Relaxed point defects in BaSi3O7 (P21)

Each is one defect in a periodic cell, named by the atoms that it adds and removes. Nearby atoms may have rearranged, and its site needn't be the most stable one. Unless it was free, the lattice is the bulk crystal's, which may come from another functional.

One interstitial H atom (Ba8HO56Si24, charge +1), loosely relaxed in r2SCAN:
89
Lattice="-4.776 0 -9.5594 7.0839 -9.4821 -0.3476 -7.0839 -9.4821 0.3476" pbc="T T T"
O 1.828 -9.4 -9.831
Si -5.624 -12.569 -9.351
O -5.206 -9.389 -9.417
O -4.284 -2.282 -9.449
Si -5.635 -17.325 -9.318
Si -5.632 -7.832 -9.292
Si -5.65 -3.136 -9.294
O -2.61 -9.832 -8.92
O -2.654 -5.081 -8.933
O -2.885 -14.553 -8.602
O -9.759 -9.78 -8.496
O 1.083 -7.533 -8.116
O -5.982 -12.299 -7.792
O -6.126 -7.476 -7.786
O -6.166 -3.02 -7.766
O -1.545 -7.086 -7.606
O -1.622 -11.794 -7.457
Si -1.958 -10.186 -7.479
Si -1.965 -5.504 -7.517
O -0.528 -4.732 -7.357
O -8.578 -11.834 -7.32
O -0.508 -9.448 -7.323
Si -2.188 -15.027 -7.22
Si -9.028 -10.278 -7.131
Si -0.19 -7.85 -7.12
O -0.795 -14.203 -7.018
Si -0.295 -12.641 -7.017
O -8.779 -7.099 -7.039
O -7.639 -9.432 -6.936
Si -7.257 -12.632 -6.804
Si -7.337 -7.836 -6.723
O -2.876 -9.846 -6.219
O -2.847 -5.253 -6.21
O -2.833 -0.649 -6.161
O -3.112 -14.849 -5.91
Ba 2.968 -7.977 -5.759
O 0.274 -12.278 -5.586
O 0.273 -7.556 -5.63
Ba -4.142 -12.045 -5.42
Ba -4.142 -2.957 -5.351
O -6.81 -12.33 -5.311
Ba -4.153 -7.564 -5.326
O -6.819 -7.533 -5.257
H -4.113 -14.761 -4.789
O 2.101 -10.02 -4.305
Ba -0.677 -5.274 -4.284
Ba -0.601 -9.987 -4.24
Ba -0.556 -14.77 -4.147
O -4.828 -14.667 -4.02
Ba -7.681 -10.051 -3.895
O -4.99 -9.938 -3.93
O -4.961 -5.191 -3.881
O -1.911 -12.337 -3.493
O -1.939 -7.654 -3.463
O -1.901 -2.904 -3.472
O -1.825 -17.192 -3.434
Si 2.547 -10.299 -2.806
Si 2.662 -5.537 -2.816
O 2.943 -7.123 -2.705
O 2.893 -11.878 -2.581
Si 4.359 -7.94 -2.493
Si -4.553 -10.27 -2.437
O 3.901 -9.502 -2.368
Si -4.476 -5.5 -2.399
O -4.209 -11.867 -2.288
Si -2.748 -12.593 -2.166
O -4.198 -7.1 -2.217
Si -2.777 -7.906 -2.129
Si -2.735 -3.144 -2.135
O -3.098 -14.205 -2.039
O -3.205 -9.483 -1.973
O -3.09 -4.74 -1.989
O 1.335 -5.236 -1.915
O 1.267 -9.926 -1.836
O 1.406 -14.607 -1.695
O -5.834 -10.018 -1.437
O 4.997 -7.473 -1.075
O -2.048 -12.143 -0.772
O -2.026 -7.474 -0.762
O -2.005 -2.66 -0.766
Si 0.902 -10.207 -0.277
Si 0.908 -5.485 -0.345
Si 0.857 -14.942 -0.213
O 0.485 -16.509 -0.126
O 0.52 -11.767 -0.103
O 0.508 -7.026 -0.086
O -0.446 -4.657 -0.071
O -0.529 -14.135 -0.023
Si -6.211 -10.23 0.128

One interstitial H atom (Ba8HO56Si24, charge -1), loosely relaxed in r2SCAN:
89
Lattice="-4.776 0 -9.5594 7.0839 -9.4821 -0.3476 -7.0839 -9.4821 0.3476" pbc="T T T"
O 1.862 -9.389 -9.819
O -5.284 -9.416 -9.474
O -5.252 -4.666 -9.51
O -5.315 -14.205 -9.434
O -4.42 -11.87 -9.404
Si -5.604 -17.308 -9.284
Si -5.961 -12.674 -9.33
Si -5.615 -7.859 -9.301
Si -5.644 -3.115 -9.29
H -7.412 -13.091 -9.211
O -2.733 -9.912 -8.876
O -2.685 -14.534 -8.841
O -2.715 -5.072 -8.789
O -9.743 -9.852 -8.508
O 1.036 -12.322 -8.095
O 1.059 -7.546 -8.088
O -6.053 -12.232 -7.654
O -5.999 -7.569 -7.745
O -1.576 -7.088 -7.563
Si -1.989 -15.02 -7.46
O -1.574 -11.839 -7.492
Si -2.002 -10.251 -7.471
O -0.563 -9.469 -7.402
Si -1.998 -5.512 -7.401
O -0.572 -14.212 -7.254
O -8.615 -7.099 -7.299
O -0.58 -4.73 -7.194
Si -0.214 -12.626 -7.062
O -8.718 -11.839 -7.106
Si -9.089 -10.247 -7.072
Si -0.229 -7.894 -7.117
O -7.648 -9.475 -6.937
Si -7.292 -7.884 -6.769
Si -7.322 -12.608 -6.703
O -2.849 -9.936 -6.159
O -2.876 -14.857 -6.149
O -2.895 -5.299 -6.101
O -2.909 -0.469 -6.143
O 0.3 -12.318 -5.597
Ba 2.899 -7.657 -5.629
O 0.2 -7.638 -5.612
Ba -4.181 -12.394 -5.548
O -6.871 -7.57 -5.272
Ba -4.146 -7.641 -5.304
Ba -4.124 -2.899 -5.3
O -6.901 -12.324 -5.19
Ba -0.65 -14.779 -4.245
Ba -0.676 -10.063 -4.19
O 2.049 -9.944 -4.232
Ba -0.605 -5.262 -4.236
O -5.005 -14.701 -3.946
O -2.119 -12.428 -3.854
Ba -7.678 -10.029 -3.889
O -4.985 -9.953 -3.943
O -5.019 -5.219 -3.922
O -1.942 -17.228 -3.403
O -1.921 -7.604 -3.409
O -1.898 -2.904 -3.4
Si 2.591 -5.468 -2.814
Si 2.467 -10.287 -2.74
O 2.872 -11.868 -2.605
O 2.896 -7.057 -2.563
Si -4.516 -10.263 -2.461
Si -2.682 -12.598 -2.367
Si 4.28 -7.919 -2.42
Si -4.57 -5.505 -2.429
O -4.128 -11.828 -2.231
O 3.776 -9.464 -2.215
O -4.225 -7.091 -2.209
O -3.096 -14.178 -2.112
Si -2.783 -7.86 -2.095
Si -2.782 -3.156 -2.102
O -3.187 -9.443 -1.991
O -3.196 -4.736 -1.984
O 1.251 -14.645 -1.784
O 1.157 -10.105 -1.771
O 1.349 -5.126 -1.779
O -5.801 -9.963 -1.463
O -1.547 -12.083 -1.341
O 5.044 -7.464 -1.06
O -2.061 -7.44 -0.7
O -2.081 -2.718 -0.703
Si 0.899 -5.466 -0.259
Si 0.841 -14.913 -0.23
Si 0.766 -10.381 -0.203
O 0.534 -16.506 -0.052
O 0.503 -7.026 -0.105
O 0.481 -2.292 -0.056
Si -6.193 -10.225 0.087

One interstitial H atom (Ba16HO112Si48, atomic moments summing to 0.5 μB), relaxed in r2SCAN:
177
Lattice="-14.1677 0 0.6952 -4.776 9.4821 -9.5594 -4.776 -9.4821 -9.5594" pbc="T T T"
O -14.557 -0.344 -18.059
O -21.64 -0.343 -17.712
Si -13.85 -0.772 -16.66
O -12.418 0.013 -16.526
Si -20.933 -0.772 -16.313
Si -12.086 1.601 -16.31
O -19.502 0.014 -16.179
Si -19.167 1.601 -15.965
O -14.724 -0.524 -15.353
O -21.808 -0.524 -15.006
Ba -8.921 -2.896 -14.881
Ba -8.922 1.843 -14.882
O -11.63 -2.842 -14.822
O -11.632 1.898 -14.821
Ba -16.005 -2.898 -14.533
O -18.713 -2.84 -14.476
Ba -16.007 1.842 -14.53
O -18.715 1.899 -14.475
Ba -12.492 -5.267 -13.454
O -9.783 -5.211 -13.507
Ba -12.493 -0.526 -13.452
O -9.783 -0.47 -13.512
Ba -12.497 4.215 -13.451
O -9.785 4.273 -13.512
O -16.866 -5.213 -13.164
O -16.865 -0.471 -13.161
O -16.87 4.271 -13.159
Ba -19.57 -5.267 -13.109
Ba -19.574 -0.525 -13.102
Ba -19.575 4.216 -13.105
O -6.687 -2.89 -12.981
O -6.692 1.853 -12.984
O -13.771 -2.891 -12.632
O -13.774 1.848 -12.63
Si -9.328 -5.508 -12.018
Si -9.328 -0.766 -12.022
Si -9.331 3.974 -12.022
O -8.992 -7.095 -11.803
O -8.992 -2.354 -11.808
O -9 2.386 -11.811
Si -16.411 -5.512 -11.675
Si -7.561 -3.139 -11.674
Si -16.412 -0.772 -11.672
Si -7.566 1.605 -11.676
Si -16.414 3.973 -11.671
Si -7.561 6.341 -11.668
O -7.977 -4.721 -11.554
O -7.978 0.022 -11.556
O -7.98 4.759 -11.554
O -16.077 -7.098 -11.457
O -16.076 -2.359 -11.459
O -16.078 2.386 -11.455
Si -14.645 -3.143 -11.325
Si -14.647 1.599 -11.322
Si -14.646 6.341 -11.322
O -15.06 -4.725 -11.208
O -15.063 0.018 -11.203
O -15.061 4.759 -11.205
O -10.599 -5.184 -11.02
O -10.6 -0.443 -11.025
O -10.601 4.303 -11.026
O -17.682 -5.186 -10.678
O -17.684 -0.452 -10.677
O -17.685 4.298 -10.673
O -6.854 -7.449 -10.266
O -6.852 -2.711 -10.276
O -6.86 2.044 -10.28
O -6.853 6.768 -10.269
O -13.939 -7.455 -9.923
O -13.938 -2.715 -9.925
O -13.937 2.029 -9.924
O -13.939 6.769 -9.922
O -5.263 -9.405 -9.481
Si -10.993 -5.48 -9.476
O -5.262 -4.666 -9.493
Si -10.994 -0.738 -9.481
O -5.278 0.082 -9.514
Si -10.991 4.006 -9.48
O -5.261 4.818 -9.481
Si -10.992 8.745 -9.477
Si -5.644 -7.847 -9.292
O -11.373 -7.038 -9.288
Si -5.648 -3.111 -9.295
O -11.375 -2.297 -9.294
Si -5.653 1.638 -9.303
O -11.369 2.447 -9.296
Si -5.643 6.375 -9.292
O -11.373 7.187 -9.288
O -12.348 -9.408 -9.136
Si -18.074 -5.479 -9.133
O -12.349 -4.668 -9.138
Si -18.086 -0.734 -9.131
O -12.347 0.078 -9.141
Si -18.075 4.004 -9.127
O -12.347 4.817 -9.138
Si -18.076 8.747 -9.127
Si -12.728 -7.85 -8.947
O -18.455 -7.036 -8.937
Si -12.728 -3.11 -8.949
O -18.463 -2.291 -8.93
Si -12.724 1.636 -8.95
O -18.461 2.448 -8.938
Si -12.728 6.374 -8.947
O -18.456 7.189 -8.937
O -9.785 -5.088 -8.497
O -9.785 -0.348 -8.503
O -9.781 4.401 -8.503
O -16.864 -5.085 -8.155
O -16.862 4.396 -8.154
O -16.879 -0.336 -8.15
O -6.05 -2.831 -7.752
O -6.052 1.933 -7.761
O -6.037 -7.554 -7.746
O -6.036 6.669 -7.747
O -13.119 -7.556 -7.401
O -13.117 -2.817 -7.403
O -13.111 1.94 -7.405
O -13.119 6.669 -7.402
O -8.664 -7.1 -7.217
O -8.668 -2.357 -7.211
O -8.667 2.388 -7.22
O -8.659 7.128 -7.22
Si -9.083 -5.519 -7.096
Si -9.084 -0.775 -7.1
Si -9.076 3.971 -7.103
O -7.654 -4.733 -6.954
O -7.658 0.016 -6.964
O -7.644 4.755 -6.968
O -15.742 -7.095 -6.874
O -15.738 -2.354 -6.888
O -15.736 2.388 -6.875
O -15.742 7.128 -6.873
Si -16.157 -5.513 -6.756
Si -16.138 -0.77 -6.772
H -4.76 -0.521 -6.828
Si -7.313 1.601 -6.756
Si -16.153 3.968 -6.755
Si -7.308 6.342 -6.752
Si -7.315 -3.145 -6.749
O -14.709 0.015 -6.655
O -14.726 -4.727 -6.622
O -14.723 4.756 -6.621
Si -14.39 -3.14 -6.409
Si -14.383 1.601 -6.414
Si -14.39 6.343 -6.405
O -9.962 -5.273 -5.791
O -9.965 -0.527 -5.797
O -9.95 4.221 -5.795
O -17.031 -5.266 -5.448
O -16.973 -0.511 -5.432
O -17.028 4.219 -5.448
Ba -4.154 -2.914 -5.309
O -6.86 -2.847 -5.26
O -6.859 1.904 -5.267
Ba -4.152 1.867 -5.311
Ba -11.236 -2.897 -4.969
Ba -11.232 1.842 -4.974
O -13.944 -2.838 -4.918
O -13.936 1.887 -4.92
Ba -7.702 -0.529 -3.901
O -4.995 -0.465 -3.944
O -12.088 -0.47 -3.599
Ba -14.785 -0.523 -3.536
O -1.911 -2.89 -3.416
O -1.909 1.853 -3.412
O -8.997 -2.89 -3.07
O -8.995 1.848 -3.07
Si -4.547 -0.765 -2.454
O -4.215 -2.353 -2.239
Si -11.635 -0.768 -2.11
Si -2.784 1.603 -2.106
O -3.196 0.021 -1.982
O -11.302 -2.355 -1.894
Si -9.869 1.599 -1.763
O -10.284 0.017 -1.642
O -5.822 -0.44 -1.462
O -12.907 -0.442 -1.113
